Relaxed structures: P6/mmm TaB2(10-11) on P21/c As2Se3(010)

8 cells of TaB2(10-11) on 2 of As2Se3(010), with [10-1-2] along [100]; the film is strained by +1.3% and −1.7% in the plane and +0.4% along its normal. The learned potential PET-MAD placed the film on the substrate, for up to three pairs of terminations. DFT then relaxed up to 6 Å on each side of the interface, with the rest of the substrate held and the rest of the film rigid, and the same atoms of each slab alone.

The interface (40 As, 96 B, 60 Se and 48 Ta atoms), relaxed in r2SCAN+rVV10:
244
Lattice="8.6126 0 0 -0.1093 12.1222 0 0 0 50.4" pbc="T T F"
Se 2.314 10.37 6.877
Se 6.62 10.37 6.877
Se 2.379 4.961 7.032
Se 6.686 4.961 7.032
As 3.853 12.05 7.726
As 8.16 12.05 7.726
As 3.94 3.297 7.868
As 8.246 3.297 7.868
Se 0.331 7.639 7.925
Se 4.638 7.639 7.925
Se 2.532 1.573 8.865
Se 6.838 1.573 8.865
As 1.745 9.346 8.96
As 6.052 9.346 8.96
As 1.745 6.024 9.078
As 6.051 6.024 9.078
Se 0.171 11.004 9.784
Se 4.478 11.004 9.784
Se 0.216 4.325 9.961
Se 4.523 4.325 9.961
Se 4.123 7.921 11.861
Se 8.43 7.921 11.861
Se 4.177 1.185 12.145
Se 8.484 1.185 12.145
As 2.615 6.195 12.708
As 6.922 6.195 12.708
As 2.608 2.859 12.926
As 6.914 2.859 12.926
Se 1.806 10.65 12.973
Se 6.112 10.65 12.973
Se 4.013 4.589 13.933
Se 8.32 4.589 13.933
As 0.4 8.92 13.979
As 4.707 8.92 13.979
As 0.517 0.134 14.198
As 4.823 0.134 14.198
Se 1.97 7.246 14.76
Se 6.276 7.246 14.76
Se 2.025 1.86 15.045
Se 6.331 1.86 15.045
Se 2.172 10.262 16.852
Se 6.478 10.262 16.852
Se 2.227 4.877 17.136
Se 6.534 4.877 17.136
As 3.68 11.988 17.699
As 7.987 11.988 17.699
As 3.797 3.203 17.917
As 8.103 3.203 17.917
Se 0.184 7.533 17.964
Se 4.49 7.533 17.964
Se 2.392 1.472 18.924
Se 6.698 1.472 18.924
As 1.589 9.264 18.971
As 5.895 9.264 18.971
As 1.582 5.927 19.189
As 5.888 5.927 19.189
Se 0.02 10.938 19.752
Se 4.326 10.938 19.752
Se 0.074 4.201 20.036
Se 4.38 4.201 20.036
Se 4.123 7.921 21.843
Se 8.43 7.921 21.843
Se 4.177 1.185 22.127
Se 8.484 1.185 22.127
As 2.615 6.195 22.69
As 6.922 6.195 22.69
As 2.608 2.859 22.908
As 6.914 2.859 22.908
Se 1.806 10.65 22.955
Se 6.112 10.65 22.955
Se 4.013 4.589 23.915
Se 8.32 4.589 23.915
As 0.4 8.92 23.961
As 4.707 8.92 23.961
As 0.517 0.134 24.18
As 4.823 0.134 24.18
Se 1.97 7.246 24.742
Se 6.276 7.246 24.742
Se 2.025 1.86 25.027
Se 6.331 1.86 25.027
As 8.223 3.404 27.03
Se 6.589 5.141 27.135
Se 6.827 10.347 27.307
Se 2.546 10.194 27.605
As 8.383 0.163 27.918
As 3.326 3.449 27.905
Se 1.393 4.876 27.867
As 3.861 12.037 27.872
Se 4.987 7.555 28.641
Se 7.052 2.024 28.667
Se 2.386 1.499 28.912
As 6.261 5.644 29.452
As 6.838 9.607 29.598
Se 4.535 4.001 30.03
Se 0.026 7.954 30.066
Se -0.007 11.338 30.128
As 2.087 9.315 30.174
As 3.247 7.079 30.328
Se 4.795 11.537 30.79
Se 0.61 3.908 30.874
B 1.878 3.918 32.436
B 1.803 9.934 32.368
B 6.071 11.492 32.431
B 1.798 0.888 32.529
B 6.089 2.388 32.535
B 6.06 5.42 32.509
B 6.014 8.47 32.51
B 1.744 6.925 32.582
B 6.653 6.943 32.819
Ta 8.5 8.405 32.82
Ta 8.472 11.523 32.84
Ta 4.246 0.879 32.896
Ta 8.542 2.406 32.906
Ta 4.253 3.913 32.851
Ta 8.496 5.426 32.918
Ta 4.213 6.97 32.85
Ta 4.183 9.981 32.928
B 6.739 0.899 32.979
B 2.427 2.383 32.983
B 6.663 3.908 32.983
B 6.654 9.967 32.955
B 2.285 11.482 32.969
B 2.388 5.431 33.054
B 2.343 8.452 33.063
B 3.505 2.417 34.544
B 7.801 3.913 34.547
B 3.498 5.423 34.539
B 7.765 9.979 34.499
B 3.421 11.486 34.535
B 7.822 0.857 34.551
B 7.769 6.963 34.563
B 3.457 8.451 34.561
Ta 1.659 0.875 34.919
Ta 5.953 2.392 34.925
Ta 1.656 3.91 34.896
Ta 5.94 5.436 34.917
Ta 1.604 6.946 34.934
Ta 5.919 8.463 34.92
Ta 1.579 9.967 34.896
Ta 5.891 11.482 34.9
B 4.105 0.879 35.225
B 8.399 2.393 35.23
B 4.089 3.915 35.241
B 8.367 5.432 35.236
B 4.061 6.945 35.232
B 8.343 8.465 35.231
B 4.014 9.975 35.243
B 8.316 11.482 35.24
B 5.27 0.877 36.623
B 0.951 2.402 36.624
B 5.241 3.918 36.629
B 0.927 5.42 36.625
B 5.216 6.945 36.634
B 0.892 8.469 36.63
B 5.194 9.979 36.618
B 0.865 11.484 36.628
Ta 7.702 0.882 37.001
Ta 3.386 2.402 36.99
Ta 7.678 3.912 36.975
Ta 3.367 5.429 36.987
Ta 7.655 6.95 36.998
Ta 3.334 8.456 36.991
Ta 7.629 9.976 36.988
Ta 3.301 11.487 36.969
B 1.532 0.884 37.325
B 5.825 2.399 37.325
B 1.505 3.914 37.325
B 5.798 5.43 37.325
B 1.478 6.945 37.325
B 5.77 8.46 37.325
B 1.45 9.976 37.325
B 5.743 11.491 37.325
B 2.663 0.883 38.715
B 6.956 2.398 38.715
B 2.636 3.913 38.715
B 6.929 5.429 38.715
B 2.609 6.944 38.715
B 6.902 8.459 38.715
B 2.582 9.974 38.715
B 6.874 11.49 38.715
Ta 5.092 0.882 39.062
Ta 0.772 2.398 39.062
Ta 5.064 3.913 39.062
Ta 0.745 5.428 39.062
Ta 5.037 6.943 39.062
Ta 0.717 8.459 39.062
Ta 5.01 9.974 39.062
Ta 0.69 11.489 39.062
B 7.527 0.882 39.408
B 3.207 2.398 39.408
B 7.5 3.913 39.408
B 3.18 5.428 39.408
B 7.472 6.944 39.408
B 3.153 8.459 39.408
B 7.445 9.974 39.408
B 3.125 11.489 39.408
B 0.068 0.879 40.794
B 4.36 2.395 40.794
B 0.04 3.91 40.794
B 4.333 5.425 40.794
B 0.013 6.941 40.794
B 4.306 8.456 40.794
B -0.014 9.971 40.794
B 4.278 11.486 40.794
Ta 2.496 0.88 41.129
Ta 6.789 2.395 41.129
Ta 2.469 3.91 41.129
Ta 6.761 5.426 41.129
Ta 2.441 6.941 41.129
Ta 6.734 8.456 41.129
Ta 2.414 9.971 41.129
Ta 6.707 11.487 41.129
B 4.965 0.879 41.479
B 0.645 2.394 41.479
B 4.938 3.91 41.479
B 0.618 5.425 41.479
B 4.911 6.94 41.479
B 0.591 8.455 41.479
B 4.883 9.971 41.479
B 0.563 11.486 41.479
Ta 8.518 0.875 43.118
Ta 4.198 2.391 43.118
Ta 8.491 3.906 43.118
Ta 4.171 5.421 43.118
Ta 8.463 6.936 43.118
Ta 4.143 8.452 43.118
Ta 8.436 9.967 43.118
Ta 4.116 11.482 43.118
B 6.075 0.876 43.168
B 1.755 2.391 43.168
B 6.048 3.906 43.168
B 1.728 5.421 43.168
B 6.021 6.937 43.168
B 1.701 8.452 43.168
B 5.993 9.967 43.168
B 1.673 11.482 43.168
B 2.419 0.879 43.529
B 6.712 2.395 43.529
B 2.392 3.91 43.529
B 6.685 5.425 43.529
B 2.365 6.94 43.529
B 6.657 8.456 43.529
B 2.337 9.971 43.529
B 6.63 11.486 43.529

The strained slab of P6/mmm TaB2(10-11) alone (96 B and 48 Ta atoms), relaxed in r2SCAN+rVV10:
144
Lattice="8.6126 0 0 -0.1093 12.1222 0 0 0 25.6" pbc="T T F"
B 1.721 0.907 7.281
B 6.014 2.422 7.282
B 1.694 3.937 7.281
B 5.987 5.452 7.282
B 1.667 6.968 7.282
B 5.958 8.483 7.281
B 1.64 9.998 7.282
B 5.932 11.514 7.282
B 6.675 0.909 7.595
B 2.355 2.425 7.591
B 6.648 3.94 7.591
B 2.328 5.455 7.587
B 6.62 6.971 7.589
B 2.302 8.486 7.589
B 6.593 10.001 7.587
B 2.273 11.517 7.589
Ta 4.216 0.911 7.702
Ta 8.509 2.426 7.702
Ta 4.189 3.941 7.702
Ta 8.482 5.457 7.702
Ta 4.162 6.971 7.702
Ta 8.454 8.487 7.702
Ta 4.135 10.003 7.702
Ta 8.428 11.517 7.702
B 7.79 0.909 9.342
B 3.47 2.424 9.343
B 7.763 3.939 9.343
B 3.443 5.454 9.343
B 7.736 6.97 9.343
B 3.415 8.485 9.341
B 7.709 10 9.343
B 3.389 11.516 9.343
Ta 1.649 0.908 9.697
Ta 5.941 2.424 9.698
Ta 1.621 3.939 9.698
Ta 5.914 5.454 9.697
Ta 1.594 6.969 9.697
Ta 5.887 8.485 9.698
Ta 1.567 10 9.697
Ta 5.859 11.515 9.697
B 4.086 0.909 10.015
B 8.378 2.425 10.015
B 4.058 3.94 10.015
B 8.351 5.455 10.015
B 4.031 6.971 10.014
B 8.323 8.486 10.016
B 4.004 10.001 10.014
B 8.297 11.516 10.015
B 5.255 0.909 11.404
B 0.935 2.424 11.404
B 5.228 3.94 11.404
B 0.908 5.455 11.405
B 5.201 6.97 11.404
B 0.881 8.485 11.404
B 5.173 10 11.404
B 0.853 11.516 11.405
Ta 7.697 0.908 11.767
Ta 3.377 2.424 11.767
Ta 7.67 3.939 11.767
Ta 3.35 5.454 11.767
Ta 7.643 6.969 11.768
Ta 3.323 8.485 11.767
Ta 7.615 10 11.768
Ta 3.295 11.515 11.767
B 1.515 0.91 12.109
B 5.808 2.425 12.109
B 1.488 3.94 12.109
B 5.78 5.455 12.109
B 1.46 6.971 12.109
B 5.753 8.486 12.109
B 1.433 10.001 12.109
B 5.726 11.516 12.109
B 2.646 0.909 13.499
B 6.939 2.424 13.499
B 2.619 3.939 13.499
B 6.912 5.454 13.499
B 2.592 6.97 13.499
B 6.884 8.485 13.499
B 2.564 10 13.499
B 6.857 11.515 13.499
Ta 5.075 0.908 13.845
Ta 0.755 2.423 13.845
Ta 5.047 3.939 13.845
Ta 0.727 5.454 13.845
Ta 5.02 6.969 13.845
Ta 0.7 8.484 13.845
Ta 4.993 10 13.845
Ta 0.673 11.515 13.845
B 7.51 0.908 14.192
B 3.19 2.424 14.192
B 7.482 3.939 14.192
B 3.163 5.454 14.192
B 7.455 6.969 14.192
B 3.135 8.485 14.192
B 7.428 10 14.192
B 3.108 11.515 14.192
B 0.05 0.905 15.578
B 4.343 2.421 15.578
B 0.023 3.936 15.578
B 4.316 5.451 15.578
B -0.004 6.966 15.578
B 4.288 8.482 15.578
B -0.032 9.997 15.578
B 4.261 11.512 15.578
Ta 2.479 0.905 15.913
Ta 6.771 2.421 15.913
Ta 2.451 3.936 15.913
Ta 6.744 5.451 15.913
Ta 2.424 6.966 15.913
Ta 6.717 8.482 15.913
Ta 2.397 9.997 15.913
Ta 6.689 11.512 15.913
B 4.948 0.905 16.263
B 0.628 2.42 16.263
B 4.921 3.935 16.263
B 0.601 5.451 16.263
B 4.893 6.966 16.263
B 0.573 8.481 16.263
B 4.866 9.996 16.263
B 0.546 11.512 16.263
Ta 8.501 0.901 17.901
Ta 4.181 2.416 17.901
Ta 8.473 3.932 17.901
Ta 4.153 5.447 17.901
Ta 8.446 6.962 17.901
Ta 4.126 8.478 17.901
Ta 8.419 9.993 17.901
Ta 4.099 11.508 17.901
B 6.058 0.901 17.951
B 1.738 2.417 17.951
B 6.031 3.932 17.951
B 1.711 5.447 17.951
B 6.003 6.963 17.951
B 1.683 8.478 17.951
B 5.976 9.993 17.951
B 1.656 11.508 17.951
B 2.402 0.905 18.313
B 6.695 2.42 18.313
B 2.375 3.936 18.313
B 6.667 5.451 18.313
B 2.348 6.966 18.313
B 6.64 8.482 18.313
B 2.32 9.997 18.313
B 6.613 11.512 18.313
